Relaxed structures from a DFT study of Re on Ti's site in TiN (Fm-3m)

They can include metastable forms and reference structures, such as a clean host or a free molecule. Learned potentials proposed many of the starting structures, and made any amorphous part.

A periodic cell (N64ReTi63), relaxed in PBEsol:
128
Lattice="0 8.4076 8.4076 8.4076 0 8.4076 8.4076 8.4076 0" pbc="T T T"
Ti 2.065 2.07 0.005
Ti 6.286 6.288 0.006
Re 0.042 0.07 0.074
Ti 2.064 0.006 2.068
N 2.096 2.1 2.098
N 4.199 4.203 2.102
N 6.305 6.309 2.099
N 8.395 8.394 2.184
N 4.199 2.104 4.201
N 2.101 4.203 4.201
Ti 4.202 4.208 4.207
N 6.301 4.205 4.203
Ti 8.403 4.211 4.212
N 4.202 6.304 4.203
Ti 6.31 6.313 4.196
N 8.405 6.305 4.199
Ti 10.5 6.313 4.196
Ti 4.203 8.405 4.213
N 6.302 8.408 4.198
N 10.507 8.408 4.194
Ti 12.619 8.405 4.217
Ti 6.31 10.503 4.196
N 8.405 10.51 4.193
Ti 10.5 10.503 4.197
Ti 8.399 8.398 4.263
Ti 6.286 0.007 6.285
N 6.305 2.101 6.307
N 4.202 4.205 6.302
Ti 6.31 4.199 6.311
N 8.405 4.202 6.303
Ti 10.5 4.199 6.311
Ti 0.001 6.288 6.285
N 2.098 6.308 6.306
Ti 4.199 6.313 6.311
N 6.303 6.306 6.304
Ti 8.406 6.297 6.297
N 10.506 6.307 6.305
Ti 12.606 6.311 6.309
N 4.198 8.408 6.304
Ti 6.29 8.412 6.3
N 8.41 8.416 6.31
Ti 10.53 8.412 6.306
N 12.612 8.408 6.307
Ti 4.198 10.504 6.311
N 6.304 10.509 6.305
Ti 8.406 10.535 6.307
N 10.505 10.508 6.305
Ti 12.607 10.505 6.308
Ti 6.308 12.607 6.308
N 8.405 12.615 6.308
Ti 10.502 12.607 6.307
N 8.395 2.18 8.391
Ti 4.203 4.213 8.402
N 6.302 4.2 8.406
N 10.507 4.195 8.406
Ti 12.619 4.217 8.402
Ti 8.399 4.263 8.395
N 4.198 6.307 8.406
Ti 6.291 6.301 8.411
N 8.41 6.312 8.415
Ti 10.529 6.307 8.41
N 12.612 6.309 8.406
N 2.158 8.394 8.391
Ti 4.254 8.398 8.395
N 6.309 8.416 8.415
Ti 8.395 8.393 8.389
N 10.499 8.416 8.415
Ti 12.574 8.4 8.396
N 14.712 8.399 8.397
N 4.189 10.509 8.406
Ti 6.302 10.533 8.41
N 8.41 10.501 8.415
Ti 10.52 10.529 8.409
N 12.619 10.507 8.406
Ti 14.719 10.501 8.413
N 6.307 12.615 8.406
Ti 8.401 12.583 8.397
N 10.504 12.619 8.406
N 8.401 14.731 8.399
Ti 10.509 14.706 8.413
Ti 8.407 2.066 10.472
Ti 6.31 4.2 10.502
N 8.405 4.194 10.508
Ti 10.5 4.2 10.501
Ti 4.198 6.313 10.502
N 6.304 6.307 10.507
Ti 8.406 6.309 10.532
N 10.505 6.307 10.506
Ti 12.607 6.31 10.503
N 4.189 8.408 10.507
Ti 6.303 8.411 10.532
N 8.41 8.416 10.499
Ti 10.519 8.41 10.527
N 12.62 8.408 10.506
Ti 14.72 8.414 10.497
Ti 4.198 10.503 10.501
N 6.304 10.508 10.506
Ti 8.406 10.526 10.526
N 10.505 10.508 10.506
Ti 12.608 10.507 10.505
N 14.714 10.508 10.506
Ti 6.305 12.608 10.504
N 8.405 12.621 10.505
Ti 10.505 12.609 10.506
N 12.61 12.612 10.511
Ti 8.408 14.714 10.503
N 10.505 14.718 10.506
Ti 6.307 6.31 12.604
N 8.405 6.31 12.613
Ti 10.503 6.309 12.605
N 6.307 8.408 12.613
Ti 8.401 8.401 12.583
N 10.504 8.408 12.617
Ti 6.305 10.506 12.605
N 8.405 10.507 12.618
Ti 10.506 10.508 12.606
N 12.61 10.513 12.61
N 10.509 12.613 12.611
Ti 12.611 12.616 12.615
N 14.709 12.612 12.61
Ti 16.811 12.626 12.625
N 12.608 14.712 12.61
N 8.401 8.402 14.734
Ti 10.51 8.414 14.702
Ti 8.408 10.509 14.706
N 10.505 10.508 14.716
N 12.608 12.612 14.71
N 14.712 14.715 14.713
